Relaxed point defects in InGaAl2N4 (I-42m)

Each is one defect in a periodic cell, named by the atoms that it adds and removes. Nearby atoms may have rearranged, and its site needn't be the most stable one. Unless it was free, the lattice is the bulk crystal's, which may come from another functional.

One interstitial N atom (Al20Ga10In10N41, charge +3), loosely relaxed in r2SCAN:
81
Lattice="4.5638 0 9.0597 -9.1276 4.5638 0 -4.5638 -9.1276 0" pbc="T T T"
N -10.335 -5.795 1.247
N -2.76 -3.485 1.217
N -7.858 -3.378 1.238
N -10.24 -1.312 1.23
N -1.231 -1.241 1.233
N -5.878 -1.138 1.233
N -7.922 1.246 1.234
N -3.342 1.21 1.246
N -5.764 -5.81 1.27
N -12.43 -3.345 1.257
N -3.872 -3.181 1.267
Al -4.524 -6.872 2.269
Al -11.381 -4.583 2.269
Al -6.842 -4.584 2.266
Al -9.048 -2.362 2.277
Al -2.286 0.016 2.256
Al -6.899 0.068 2.278
Al -9.097 2.283 2.263
Al -4.559 2.28 2.263
Al -1.967 -4.866 2.48
Al -4.885 -2.009 2.482
N -8.042 -5.645 3.271
N -3.446 -5.635 3.274
N -10.157 -3.526 3.286
N -5.622 -3.497 3.293
N -1.017 -3.515 3.3
N -8.059 -1.071 3.297
N -3.514 -1.06 3.264
N 1.069 -1.069 3.271
N -1.04 1.041 3.254
N -5.624 1.061 3.282
In -6.801 -6.849 4.508
Ga -9.104 -4.604 4.517
Ga -4.529 -4.573 4.53
In -2.274 -2.275 4.523
Ga 0.01 -0.009 4.514
In -6.835 2.293 4.532
In -2.249 -6.909 4.569
In -6.878 -2.282 4.603
Ga -9.074 -0.021 4.596
Ga -4.562 0.043 4.554
N -3.505 -8.08 5.776
N -5.59 -5.632 5.759
N -1.04 -5.638 5.802
N -8.053 -3.547 5.784
N -3.493 -3.496 5.752
N 1.087 -3.501 5.798
N -5.599 -1.061 5.776
N -1.043 -1.067 5.763
N -3.461 1.056 5.756
N -5.605 3.495 5.786
Al -2.317 -4.57 6.75
Al -4.482 2.29 6.737
Al -4.555 -6.853 6.788
Al -6.804 -4.586 6.786
Al -9.107 -2.339 6.771
Al -4.546 -2.29 6.789
Al 0.013 -2.275 6.766
Al -6.817 -0.004 6.776
Al -2.256 -0.007 6.78
Al 2.297 0.023 6.756
N -1.203 -7.921 7.813
N -3.32 -5.794 7.799
N -5.756 -3.36 7.794
N -1.23 -3.318 7.78
N -7.856 -1.251 7.794
N -3.322 -1.232 7.783
N 1.228 -1.203 7.791
N -5.71 1.195 7.763
N -1.212 1.215 7.797
N -3.315 3.336 7.8
In -0.224 -4.803 8.809
Ga 2.577 -2.043 8.755
Ga -2.31 -6.89 9.049
In -9.048 -4.531 9.048
Ga -2.305 -2.279 9.05
In -4.506 -0.022 9.048
In -4.549 -4.587 9.056
Ga -6.794 -2.326 9.053
In -0.012 0.016 9.055
Ga -2.26 2.284 9.051

One interstitial N atom (Al20Ga10In10N41, charge -1), loosely relaxed in r2SCAN:
81
Lattice="4.5638 0 9.0597 -9.1276 4.5638 0 -4.5638 -9.1276 0" pbc="T T T"
In -4.581 0.007 0
Ga -6.858 2.299 0
N -9.821 -1.768 0.946
N -10.934 -0.683 0.939
N -10.343 -5.761 1.228
N -5.737 -5.804 1.228
N -12.457 -3.334 1.228
N -1.244 -1.206 1.239
N -3.35 1.239 1.239
N -7.767 -3.442 1.257
N -3.484 -3.184 1.254
N -5.851 -1.162 1.25
N -7.944 1.243 1.252
Al -4.53 -6.834 2.243
Al -11.396 -4.542 2.238
Al -4.57 2.301 2.247
Al -6.773 -4.614 2.272
Al -2.463 -4.37 2.332
Al -8.954 -2.426 2.339
Al -0.034 -2.263 2.257
Al -4.657 -2.2 2.286
Al -6.896 0.027 2.271
Al -2.295 0.017 2.25
N -1.05 1.065 3.249
N -8.049 -5.64 3.272
N -3.552 -5.594 3.315
N -10.174 -3.534 3.302
N -5.635 -3.482 3.318
N -1.101 -3.453 3.303
N -8.061 -1.063 3.326
N -3.528 -1.015 3.287
N 1.057 -1.04 3.251
N -5.643 1.087 3.266
In -2.289 -6.833 4.488
Ga -9.133 -4.599 4.528
Ga -0.038 -4.551 4.527
Ga -4.582 0.042 4.535
Ga 0.004 0.015 4.509
In -6.871 2.301 4.517
In -2.269 2.263 4.512
Ga -4.591 -4.549 4.575
In -6.845 -2.273 4.599
In -2.312 -2.227 4.56
N -3.51 -8.046 5.763
N -5.647 -5.644 5.777
N -1.106 -5.617 5.753
N -8.104 -3.527 5.765
N -3.509 -3.485 5.786
N 1.033 -3.476 5.755
N -5.619 -1.023 5.787
N -1.054 -1.023 5.768
N -3.507 1.089 5.778
N -5.648 3.51 5.772
Al -0.053 -6.851 6.744
Al -4.567 -6.829 6.796
Al -6.877 -4.588 6.764
Al -2.291 -4.549 6.796
Al -4.571 -2.262 6.796
Al -0.016 -2.265 6.785
Al -6.875 0.022 6.777
Al -2.277 0.025 6.784
Al 2.259 0.011 6.782
Al -4.589 2.3 6.782
N -5.821 -3.37 7.693
N -7.968 -1.234 7.678
N -1.247 -7.903 7.794
N -3.361 -5.759 7.809
N -1.214 -3.338 7.797
N -3.308 -1.209 7.753
N 1.198 -1.199 7.793
N -1.227 1.242 7.809
N -5.817 1.267 7.754
N -3.367 3.345 7.805
Ga -2.291 -6.817 9.047
In 0.061 -4.566 9.042
Ga -6.881 -2.281 8.966
In -4.569 0.024 9.012
In -0.016 -9.11 9.055
In -4.585 -4.464 9.055
Ga -2.293 -2.278 9.05
Ga 2.254 -2.277 9.051

One interstitial N atom (Al20Ga10In10N41, charge -3), loosely relaxed in r2SCAN:
81
Lattice="4.5638 0 9.0597 -9.1276 4.5638 0 -4.5638 -9.1276 0" pbc="T T T"
N -2.306 -4.569 -0.001
In -9.127 -4.519 0.014
Ga -2.295 -2.439 0.005
Ga -6.839 -2.275 0.019
In -4.559 -0.055 0.007
N -10.328 -5.793 1.242
N -5.78 -5.807 1.235
N -12.451 -3.348 1.234
N -7.912 1.246 1.246
N -3.36 1.203 1.247
N -7.824 -3.397 1.268
N -1.235 -1.229 1.253
N -5.867 -1.145 1.28
N -3.552 -3.109 1.444
N -10.139 -1.423 1.428
Al -2.283 -4.558 1.978
Al -4.553 -6.863 2.213
Al -11.397 -4.573 2.248
Al -6.791 -4.582 2.278
Al -0.007 -2.277 2.251
Al -6.896 0.041 2.3
Al -2.305 -0.023 2.26
Al -4.567 2.264 2.268
Al -8.99 -2.372 2.365
Al -4.705 -2.162 2.386
N -8.032 -5.665 3.247
N -3.524 -5.606 3.184
N -1.056 -3.523 3.222
N -1.045 1.04 3.24
N -10.158 -3.579 3.284
N 1.077 -1.078 3.282
N -5.642 1.084 3.314
N -5.703 -3.463 3.376
N -8.006 -1.072 3.374
N -3.55 -0.972 3.358
In -2.315 -6.854 4.393
In -2.291 -2.302 4.444
In -6.768 -6.832 4.492
Ga -9.111 -4.621 4.486
Ga -0.028 -4.575 4.538
Ga -4.532 -4.54 4.485
Ga -0.008 -0.023 4.509
Ga -4.574 0.07 4.623
In -6.878 2.246 4.609
In -6.847 -2.223 4.717
N -3.513 -8.07 5.743
N -1.158 -5.669 5.706
N -8.088 -3.595 5.741
N -5.624 3.539 5.733
N -5.576 -5.609 5.769
N -3.486 -3.488 5.762
N 1.027 -3.536 5.839
N -1.081 -1.075 5.754
N -3.411 1.129 5.759
N -5.594 -0.995 5.893
Al -0.147 -6.977 6.693
Al -4.441 2.409 6.724
Al -4.546 -6.848 6.788
Al -2.288 -4.577 6.781
Al -6.795 -4.514 6.791
Al -0.042 -2.308 6.795
Al -4.517 -2.25 6.81
Al 2.236 -0.062 6.774
Al -2.27 0.01 6.792
Al -6.857 0.009 7.087
N -8.108 -1.456 7.603
N -5.592 1.449 7.646
N -1.316 -7.989 7.8
N -3.351 -5.782 7.813
N -1.248 -3.361 7.812
N -5.741 -3.299 7.796
N 1.182 -1.27 7.791
N -3.309 -1.199 7.82
N -1.194 1.216 7.808
N -3.252 3.417 7.807
Ga -6.842 -2.12 9.048
In -4.57 4.558 9.049
Ga -2.291 -6.856 9.055
In 0.073 -4.566 9.052
In -4.644 0.01 9.056
Ga -2.276 2.281 9.051

One interstitial N atom (Al20Ga10In10N41, charge +2, atomic moments summing to 0.7 μB), loosely relaxed in r2SCAN:
81
Lattice="4.5638 0 9.0597 -9.1276 4.5638 0 -4.5638 -9.1276 0" pbc="T T T"
Ga -11.358 -2.313 0
In -4.571 -0.013 0.006
N -2.741 -3.527 1.129
N -10.334 -5.796 1.248
N -7.862 -3.377 1.24
N -3.871 -3.115 1.2
N -10.24 -1.301 1.235
N -1.214 -1.232 1.227
N -5.883 -1.145 1.25
N -7.92 1.247 1.237
N -3.344 1.204 1.249
N -5.769 -5.805 1.269
N -12.429 -3.342 1.257
Al -4.526 -6.865 2.268
Al -11.378 -4.578 2.27
Al -6.844 -4.581 2.277
Al -9.053 -2.345 2.277
Al -2.286 -0.002 2.252
Al -6.899 0.06 2.28
Al -9.102 2.286 2.265
Al -4.561 2.273 2.266
Al -2.013 -4.794 2.431
Al -4.867 -2.083 2.458
N -8.05 -5.647 3.273
N -3.454 -5.625 3.271
N -10.157 -3.519 3.286
N -5.668 -3.503 3.328
N -1.004 -3.509 3.311
N -8.061 -1.067 3.301
N -3.52 -1.077 3.261
N 1.076 -1.065 3.273
N -1.04 1.039 3.251
N -5.624 1.057 3.286
In -6.802 -6.851 4.503
Ga -9.102 -4.591 4.523
Ga -4.549 -4.566 4.526
In -2.275 -2.285 4.521
Ga 0.014 -0.009 4.516
In -6.83 2.295 4.536
In -2.256 -6.89 4.559
In -6.884 -2.28 4.603
Ga -9.083 -0.011 4.583
Ga -4.557 0.027 4.55
N -3.449 1.051 5.749
N -3.498 -8.08 5.778
N -5.595 -5.636 5.766
N -1.04 -5.637 5.802
N -8.061 -3.537 5.798
N -3.498 -3.5 5.755
N 1.092 -3.503 5.799
N -5.6 -1.062 5.78
N -1.038 -1.072 5.764
N -5.597 3.501 5.783
Al -4.477 2.286 6.734
Al -4.554 -6.856 6.791
Al -6.809 -4.581 6.789
Al -2.314 -4.573 6.752
Al -9.111 -2.326 6.783
Al -4.546 -2.29 6.787
Al 0.017 -2.282 6.773
Al -6.806 0.003 6.779
Al -2.252 -0.012 6.78
Al 2.303 0.015 6.766
N -5.68 1.203 7.73
N -1.205 -7.917 7.819
N -3.322 -5.796 7.803
N -5.757 -3.356 7.798
N -1.238 -3.326 7.775
N -7.857 -1.239 7.802
N -3.32 -1.234 7.784
N 1.241 -1.215 7.793
N -1.204 1.205 7.803
N -3.309 3.337 7.8
In -0.198 -4.763 8.842
Ga 2.552 -2.116 8.795
In -4.511 -0.015 9.043
Ga -2.306 -6.887 9.058
In -4.549 -4.583 9.058
In -9.056 -4.539 9.052
Ga -2.298 -2.279 9.054
Ga -2.258 2.279 9.051

One interstitial N atom (Al20Ga10In10N41, charge -2, atomic moments summing to 0.8 μB), loosely relaxed in r2SCAN:
81
Lattice="4.5638 0 9.0597 -9.1276 4.5638 0 -4.5638 -9.1276 0" pbc="T T T"
Ga -6.857 -6.858 0.001
In -9.12 -4.539 0.013
Ga -2.298 -2.358 0.004
Ga -6.84 -2.275 0.018
In -4.567 -0.029 0.006
N -10.329 -5.792 1.249
N -5.785 -5.802 1.242
N -12.45 -3.352 1.247
N -7.845 -3.381 1.267
N -5.841 -1.166 1.275
N -1.233 -1.214 1.265
N -7.907 1.239 1.25
N -3.359 1.209 1.255
N -3.491 -3.161 1.41
N -10.186 -1.374 1.402
Al -2.285 -4.564 2.034
Al -4.556 -6.86 2.224
Al -11.399 -4.578 2.257
Al -6.807 -4.576 2.278
Al -9.024 -2.353 2.349
Al -0.005 -2.278 2.255
Al -6.879 0.031 2.294
Al -2.301 -0.008 2.272
Al -4.567 2.269 2.273
Al -4.661 -2.185 2.362
N -3.519 -5.61 3.198
N -1.057 -3.522 3.23
N -8.04 -5.654 3.259
N -10.166 -3.563 3.285
N -5.678 -3.468 3.347
N -8.018 -1.071 3.35
N 1.074 -1.079 3.286
N -3.539 -0.988 3.347
N -1.047 1.05 3.253
N -5.636 1.078 3.31
In -2.316 -6.854 4.419
In -6.784 -6.832 4.504
Ga -9.118 -4.609 4.496
Ga -0.023 -4.579 4.532
Ga -4.535 -4.543 4.491
In -2.284 -2.299 4.462
Ga -0.008 -0.019 4.513
Ga -4.572 0.06 4.608
In -6.87 2.25 4.591
In -6.842 -2.237 4.667
N -3.514 -8.071 5.75
N -1.137 -5.667 5.723
N -8.087 -3.569 5.749
N -5.623 3.527 5.747
N -5.584 -5.606 5.769
N -3.488 -3.489 5.765
N 1.035 -3.536 5.831
N -1.076 -1.074 5.761
N -3.434 1.121 5.772
N -5.605 -1.005 5.873
Al -0.152 -6.979 6.717
Al -4.441 2.408 6.749
Al -4.55 -6.845 6.787
Al -2.29 -4.578 6.782
Al -6.797 -4.512 6.791
Al -4.522 -2.254 6.806
Al -0.038 -2.306 6.796
Al 2.234 -0.058 6.777
Al -2.27 0.011 6.792
Al -6.856 0.009 6.999
N -8.11 -1.483 7.678
N -5.591 1.467 7.727
N -1.319 -7.993 7.807
N -3.346 -5.787 7.811
N -1.247 -3.36 7.812
N -5.735 -3.308 7.801
N 1.176 -1.26 7.797
N -3.313 -1.202 7.818
N -1.202 1.223 7.806
N -3.251 3.423 7.813
N -6.89 -0.034 8.865
In 0.04 -4.559 9.055
Ga -6.826 -2.194 9.05
In -4.616 0.002 9.054
In 4.561 -0.002 9.054
Ga -2.276 2.285 9.056

One interstitial Ga atom (Al20Ga11In10N40, charge +3), loosely relaxed in r2SCAN:
81
Lattice="4.5638 0 9.0597 -9.1276 4.5638 0 -4.5638 -9.1276 0" pbc="T T T"
N -10.338 -5.798 1.242
N -12.441 -3.388 1.221
N -7.939 -3.331 1.223
N -10.318 -1.234 1.222
N -5.818 -1.175 1.232
N -5.735 -5.748 1.277
N -3.383 -3.376 1.288
N -1.248 -1.243 1.258
N -7.916 1.24 1.253
N -3.316 1.247 1.251
Ga -4.562 -4.562 2.164
Al -4.539 -7.069 2.268
Al -11.384 -4.594 2.261
Al -7.072 -4.562 2.273
Al -2.053 -4.568 2.279
Al -9.129 -2.283 2.264
Al -4.59 -2.055 2.274
Al -6.875 0.032 2.269
Al -2.281 0.004 2.259
Al -9.105 2.307 2.269
Al -4.589 2.259 2.261
N -8.113 -5.663 3.303
N -3.494 -5.622 3.275
N -10.186 -3.503 3.273
N -5.635 -3.511 3.272
N -1.01 -3.473 3.314
N -8.072 -1.066 3.279
N -3.487 -1.017 3.298
N 1.072 -1.046 3.284
N -1.073 1.026 3.3
N -5.635 1.051 3.281
Ga -9.159 -4.587 4.546
In -2.27 -2.254 4.531
Ga -4.562 0.037 4.543
Ga 0.013 -0.013 4.548
In -6.845 2.285 4.532
In -2.294 2.262 4.54
In -2.238 -6.891 4.576
In -6.884 -2.244 4.571
Ga -9.099 0.008 4.558
Ga -4.574 -4.563 4.744
N -3.503 -8.063 5.788
N -5.648 -5.656 5.814
N -1.052 -5.619 5.794
N -8.063 -3.533 5.755
N -3.485 -3.466 5.795
N 1.066 -3.498 5.809
N -5.601 -1.065 5.756
N -1.065 -1.039 5.776
N -3.51 1.069 5.793
N -5.64 3.503 5.799
Al -4.566 -6.866 6.813
Al -6.868 -4.577 6.809
Al -2.301 -4.558 6.779
Al -9.12 -2.333 6.765
Al -4.564 -2.259 6.808
Al -0.002 -2.233 6.766
Al -6.795 0.005 6.759
Al -2.284 0.012 6.796
Al 2.276 -0.008 6.806
Al -4.567 2.285 6.797
N -7.837 -1.288 7.736
N -1.208 -7.908 7.814
N -3.329 -5.781 7.802
N -5.781 -3.351 7.783
N -1.272 -3.282 7.759
N -3.342 -1.212 7.801
N 1.21 -1.222 7.825
N -5.792 1.212 7.815
N -1.224 1.224 7.81
N -3.346 3.331 7.808
In 0.019 -4.559 8.656
Ga -2.295 -6.865 9.022
In -4.591 -4.578 9.03
Ga -6.817 -2.311 9.049
Ga 2.301 -2.264 9.025
In -4.531 0.019 9.04
In -0.001 0.033 9.048
In -4.57 4.52 9.045
Ga -2.306 -2.256 9.057
Ga -2.284 2.281 9.057

One interstitial Ga atom (Al20Ga11In10N40, charge +1), loosely relaxed in r2SCAN:
81
Lattice="4.5638 0 9.0597 -9.1276 4.5638 0 -4.5638 -9.1276 0" pbc="T T T"
Ga -6.843 -6.857 0.01
Ga -2.28 -2.296 0.061
N -10.342 -5.801 1.236
N -12.446 -3.357 1.232
N -7.923 -3.366 1.232
N -10.324 -1.22 1.245
N -5.794 -1.219 1.247
N -3.357 1.201 1.244
N -1.187 -1.199 1.264
N -7.899 1.224 1.25
N -5.919 -5.936 1.484
N -3.135 -3.148 1.631
Ga -4.531 -4.525 1.753
Al -11.386 -4.58 2.245
Al -4.583 -7.025 2.287
Al -7.038 -4.628 2.298
Al -2.057 -4.52 2.339
Al -9.12 -2.299 2.256
Al -4.525 -2.072 2.338
Al -6.863 -0.003 2.265
Al -2.266 0.012 2.269
Al -4.598 2.239 2.257
Al -9.083 2.306 2.276
N -3.523 -5.601 3.197
N -5.606 -3.555 3.19
N -8.163 -5.687 3.325
N -10.188 -3.51 3.264
N -8.051 -1.098 3.283
N 1.096 -1.042 3.286
N -5.652 1.042 3.285
N -1.058 1.002 3.336
N -0.918 -3.481 3.37
N -3.474 -0.944 3.353
In -2.282 -6.879 4.507
Ga -9.181 -4.607 4.538
In -6.839 -2.298 4.541
In -2.263 -2.266 4.505
Ga 0.018 -0.02 4.549
In -6.845 2.279 4.534
In -2.299 2.253 4.529
Ga -4.586 -4.586 4.573
Ga -9.061 -0.024 4.58
Ga -4.552 0.06 4.558
N -8.051 -3.583 5.716
N -3.53 -3.501 5.714
N -5.57 -1.08 5.734
N -3.491 -8.069 5.783
N -5.623 -5.656 5.773
N -1.068 -5.657 5.759
N 1.092 -3.51 5.824
N -1.063 -1.031 5.766
N -3.517 1.084 5.824
N -5.653 3.495 5.815
Al -2.344 -4.578 6.712
Al -9.122 -2.382 6.71
Al -0.009 -2.233 6.744
Al -6.76 -0.021 6.742
Al -4.562 -6.868 6.798
Al -6.841 -4.59 6.788
Al -4.548 -2.291 6.782
Al -2.287 0 6.794
Al 2.27 -0.014 6.823
Al -4.577 2.289 6.822
N -1.343 -3.268 7.598
N -7.798 -1.37 7.574
N -1.213 -7.91 7.808
N -3.328 -5.798 7.794
N -5.772 -3.36 7.787
N 1.213 -1.252 7.836
N -3.339 -1.231 7.804
N -5.796 1.205 7.838
N -1.222 1.215 7.803
N -3.337 3.338 7.807
In 0.032 -4.572 8.448
In -4.575 -4.586 9.029
Ga -6.844 -2.273 9.032
Ga -2.266 -2.316 9.042
In -4.533 -0.002 9.048
In -0.011 -0.002 9.048
In -4.552 4.554 9.047
Ga -2.28 2.276 9.051

One interstitial Ga atom (Al20Ga11In10N40, charge +2, atomic moments summing to 0.8 μB), loosely relaxed in r2SCAN:
81
Lattice="4.5638 0 9.0597 -9.1276 4.5638 0 -4.5638 -9.1276 0" pbc="T T T"
Ga -6.849 -2.286 0
N -10.344 -5.795 1.246
N -12.448 -3.365 1.237
N -7.935 -3.347 1.235
N -10.322 -1.218 1.239
N -5.809 -1.194 1.246
N -1.212 -1.209 1.261
N -7.91 1.237 1.256
N -3.348 1.216 1.253
N -5.882 -5.883 1.414
N -3.231 -3.22 1.455
Ga -4.558 -4.553 1.943
Al -4.572 -7.049 2.288
Al -11.387 -4.581 2.26
Al -7.066 -4.6 2.293
Al -2.059 -4.528 2.303
Al -9.128 -2.285 2.264
Al -4.556 -2.061 2.306
Al -6.871 0.019 2.271
Al -2.277 0.008 2.269
Al -4.599 2.249 2.265
Al -9.094 2.315 2.276
N -3.526 -5.593 3.235
N -5.613 -3.538 3.226
N -8.148 -5.675 3.325
N -10.19 -3.498 3.274
N -0.971 -3.467 3.344
N -8.063 -1.078 3.284
N -3.48 -0.985 3.332
N 1.083 -1.04 3.292
N -5.646 1.046 3.289
N -1.072 1.01 3.33
In -2.27 -6.869 4.537
Ga -9.172 -4.589 4.548
In -2.267 -2.256 4.533
In -6.844 2.287 4.537
In -2.299 2.262 4.543
In -6.855 -2.27 4.551
Ga -9.083 -0.002 4.568
Ga -4.556 0.049 4.555
Ga 0.013 -0.016 4.556
Ga -4.584 -4.564 4.654
N -8.057 -3.546 5.739
N -5.588 -1.07 5.749
N -3.501 -8.056 5.785
N -5.638 -5.646 5.796
N -1.064 -5.631 5.777
N -3.509 -3.481 5.764
N 1.079 -3.5 5.815
N -1.064 -1.035 5.784
N -3.515 1.078 5.813
N -5.647 3.505 5.81
Al -9.125 -2.348 6.738
Al -4.57 -6.86 6.807
Al -6.855 -4.573 6.802
Al -2.322 -4.566 6.753
Al -4.559 -2.272 6.802
Al 0 -2.232 6.76
Al -6.779 0 6.751
Al -2.288 0.008 6.802
Al 2.272 -0.002 6.811
Al -4.57 2.294 6.811
N -1.295 -3.278 7.695
N -7.821 -1.314 7.662
N -1.214 -7.902 7.81
N -3.336 -5.785 7.801
N -5.782 -3.346 7.795
N -3.34 -1.222 7.811
N 1.212 -1.225 7.826
N -5.791 1.216 7.824
N -1.227 1.224 7.81
N -3.341 3.342 7.81
In 0.018 -4.576 8.582
Ga -2.305 -6.868 9.045
In -4.588 -4.578 9.034
In -4.533 0.015 9.046
In -0.013 0.015 9.049
In -4.559 4.548 9.045
Ga -6.836 -2.282 9.053
Ga 2.303 -2.259 9.058
Ga -2.284 2.283 9.058

One interstitial Al atom (Al21Ga10In10N40, charge +3), loosely relaxed in r2SCAN:
81
Lattice="4.5638 0 9.0597 -9.1276 4.5638 0 -4.5638 -9.1276 0" pbc="T T T"
N -10.333 -5.805 1.234
N -12.437 -3.399 1.21
N -7.932 -3.335 1.21
N -10.314 -1.247 1.212
N -5.808 -1.181 1.22
N -7.91 1.23 1.245
N -3.301 1.246 1.247
N -5.68 -5.704 1.288
N -3.426 -3.438 1.296
N -1.247 -1.259 1.256
Al -4.556 -4.572 2.202
Al -4.53 -7.068 2.252
Al -11.381 -4.604 2.252
Al -7.058 -4.567 2.253
Al -2.057 -4.58 2.26
Al -9.123 -2.292 2.255
Al -4.586 -2.075 2.257
Al -6.866 0.022 2.26
Al -2.275 -0.004 2.253
Al -9.099 2.292 2.264
Al -4.58 2.255 2.253
N -3.51 -5.618 3.241
N -5.61 -3.533 3.234
N -8.101 -5.663 3.289
N -10.186 -3.509 3.263
N -1.01 -3.491 3.301
N -8.062 -1.077 3.27
N 1.074 -1.056 3.276
N -3.483 -1.033 3.283
N -5.627 1.045 3.271
N -1.065 1.024 3.287
Ga -9.155 -4.59 4.534
In -6.868 -2.267 4.547
In -2.262 -2.264 4.52
Ga -4.561 0.02 4.531
Ga 0.017 -0.019 4.539
In -6.84 2.276 4.524
In -2.293 2.253 4.532
In -2.244 -6.889 4.554
Ga -9.093 -0.007 4.55
Ga -4.569 -4.572 4.737
N -8.054 -3.541 5.742
N -5.601 -1.079 5.745
N -3.496 -8.068 5.779
N -5.64 -5.666 5.806
N -1.051 -5.63 5.781
N -3.479 -3.478 5.785
N 1.071 -3.508 5.798
N -1.059 -1.048 5.766
N -3.51 1.057 5.782
N -5.635 3.496 5.79
Al -4.557 -6.876 6.811
Al -6.864 -4.586 6.8
Al -2.289 -4.566 6.774
Al -9.114 -2.34 6.753
Al -4.559 -2.269 6.797
Al 0.004 -2.244 6.759
Al -6.797 -0.009 6.752
Al -2.279 0.003 6.786
Al 2.284 -0.013 6.801
Al -4.568 2.274 6.79
N -7.841 -1.294 7.73
N -1.199 -7.913 7.814
N -3.317 -5.787 7.802
N -5.777 -3.361 7.773
N -1.258 -3.296 7.75
N -3.336 -1.222 7.79
N 1.216 -1.232 7.824
N -5.794 1.199 7.814
N -1.22 1.215 7.804
N -3.343 3.32 7.798
In 0.028 -4.568 8.682
Ga -2.272 -6.858 9.03
In -4.586 -4.585 9.022
Ga -6.816 -2.319 9.036
Ga -2.293 -2.264 9.041
Ga 2.295 -2.282 9.032
In -4.524 0.007 9.031
In 0.01 0.033 9.043
Ga -2.28 2.274 9.05
In -4.569 4.503 9.038

One interstitial In atom (Al20Ga10In11N40, charge +3), relaxed in r2SCAN:
81
Lattice="4.5638 0 9.0597 -9.1276 4.5638 0 -4.5638 -9.1276 0" pbc="T T T"
In -9.149 -4.602 0.023
In -9.092 0.01 0.024
In -4.591 0.016 0.012
Ga -6.843 2.276 0.019
In -9.088 4.538 0.011
Ga -11.342 -2.336 0.056
Ga -6.898 -2.257 0.063
N -10.352 -5.806 1.278
In -4.556 -4.554 1.32
N -12.444 -3.371 1.273
N -7.937 -3.364 1.273
N -10.316 -1.214 1.274
N -5.8 -1.206 1.274
N -1.189 -1.213 1.265
N -7.902 1.229 1.28
N -3.352 1.202 1.253
N -5.941 -5.96 1.393
N -3.155 -3.166 1.427
Al -4.567 -7.035 2.33
Al -11.387 -4.592 2.297
Al -7.045 -4.62 2.334
Al -9.127 -2.293 2.299
Al -4.541 -2.087 2.341
Al -6.868 0.011 2.295
Al -2.266 0.003 2.261
Al -4.597 2.233 2.275
Al -9.09 2.307 2.292
Al -2.074 -4.531 2.354
N -3.498 -5.609 3.2
N -5.612 -3.542 3.164
N -8.146 -5.701 3.332
N -10.188 -3.501 3.312
N -8.061 -1.082 3.318
N 1.085 -1.064 3.328
N -3.461 -0.989 3.331
N -5.653 1.04 3.317
N -1.072 1.005 3.333
N -0.965 -3.471 3.38
In -2.28 -6.855 4.545
Ga -9.169 -4.622 4.545
Ga -4.594 -4.585 4.508
In -6.82 -2.31 4.521
In -2.27 -2.25 4.544
Ga -4.531 0.045 4.546
Ga -9.076 -0.013 4.57
Ga 0.018 0.001 4.552
In -6.841 2.273 4.571
In -2.291 2.253 4.55
N -8.008 -3.606 5.711
N -3.563 -3.488 5.698
N -5.549 -1.105 5.72
N -3.491 -8.055 5.794
N -5.602 -5.648 5.756
N -1.09 -0.99 5.771
N -3.518 1.079 5.815
N -5.645 3.493 5.825
N -1.033 -5.624 5.879
N 1.055 -3.534 5.923
Al -2.481 -4.553 6.735
Al -9.076 -2.508 6.732
Al -4.584 -6.868 6.799
Al -6.804 -4.606 6.798
Al -4.555 -2.297 6.803
Al -0.03 -2.103 6.768
Al -6.636 -0.034 6.752
Al -2.311 0.022 6.819
Al 2.276 -0.003 6.812
Al -4.544 2.3 6.82
In -0.002 -4.603 7.729
N -1.398 -3.201 7.688
N -7.714 -1.419 7.663
N -1.197 -7.939 7.819
N -3.363 -5.799 7.809
N -5.756 -3.373 7.815
N -3.353 -1.227 7.823
N 1.212 -1.205 7.835
N -5.753 1.213 7.83
N -1.233 1.221 7.82
N -3.315 3.339 7.817
Ga -2.318 -6.9 9.022
Ga 2.336 -2.24 9.036

One interstitial In atom (Al20Ga10In11N40, charge +1), loosely relaxed in r2SCAN:
81
Lattice="4.5638 0 9.0597 -9.1276 4.5638 0 -4.5638 -9.1276 0" pbc="T T T"
Ga -6.866 -6.831 0.018
In -4.587 -4.58 0.006
In -9.111 -4.549 0.018
Ga -11.424 -2.274 0.024
In -4.565 0.03 0.03
In -0.048 0.022 0.015
Ga -6.861 2.304 0.063
In -9.169 0.099 1.211
N -3.387 -7.914 1.251
N -5.807 -5.779 1.263
N -10.321 -5.737 1.271
N -7.895 -3.322 1.258
N -3.375 -3.349 1.253
N -5.791 -1.195 1.271
N -1.252 -1.213 1.266
N -3.355 1.245 1.281
N -10.555 -1.415 1.543
N -7.677 1.468 1.637
Al -4.623 -6.875 2.267
Al -6.843 -4.553 2.275
Al -2.485 -4.612 2.345
Al -11.405 -4.527 2.271
Al -9.15 -2.404 2.337
Al -4.578 -2.278 2.277
Al -2.322 0.009 2.285
Al -4.547 2.327 2.298
Al 0.019 -2.075 2.382
Al -6.684 0.055 2.388
N -1.092 -3.511 3.188
N -8.069 -1.044 3.239
N -3.634 -5.683 3.337
N -8.049 -5.594 3.315
N -10.197 -3.541 3.341
N -5.64 -3.486 3.297
N -3.512 -1.077 3.311
N -1.12 1.062 3.305
N 1.082 -0.918 3.354
N -5.513 1.105 3.401
In -2.312 -6.855 4.529
Ga -4.645 -4.614 4.543
Ga -0.063 -4.572 4.488
In -6.857 -2.279 4.547
In -6.853 2.333 4.534
Ga -9.118 -4.534 4.551
In -2.282 -2.292 4.554
Ga -4.516 -0.003 4.583
Ga 0.012 0.09 4.552
In -2.304 2.294 4.565
N -3.487 -3.619 5.7
N 0.954 -3.474 5.662
N -0.987 -1.062 5.707
N -3.545 -8.001 5.826
N -5.682 -5.616 5.838
N -1.061 -5.643 5.758
N -8.061 -3.483 5.808
N -5.616 -1.055 5.848
N -5.67 3.625 5.751
N -3.513 1.061 5.901
Al -4.528 -2.463 6.718
Al -7.04 0.041 6.695
Al -2.114 -0.023 6.746
Al -4.636 2.465 6.744
Al -4.586 -6.804 6.84
Al -0.023 -6.849 6.803
Al -6.875 -4.552 6.844
Al -2.265 -4.59 6.79
Al -0.005 -2.273 6.783
Al 2.231 0.05 6.811
N -3.134 -1.449 7.5
N -6.052 1.436 7.486
N -1.249 -7.884 7.821
N -3.343 -5.765 7.825
N -1.197 -3.366 7.801
N -5.781 -3.34 7.829
N -7.919 -1.214 7.805
N 1.173 -1.182 7.818
In -4.571 0.014 7.819
N -1.237 1.237 7.852
N -3.382 3.354 7.851
Ga -2.268 -2.277 9.044
Ga 2.249 -2.276 9.043
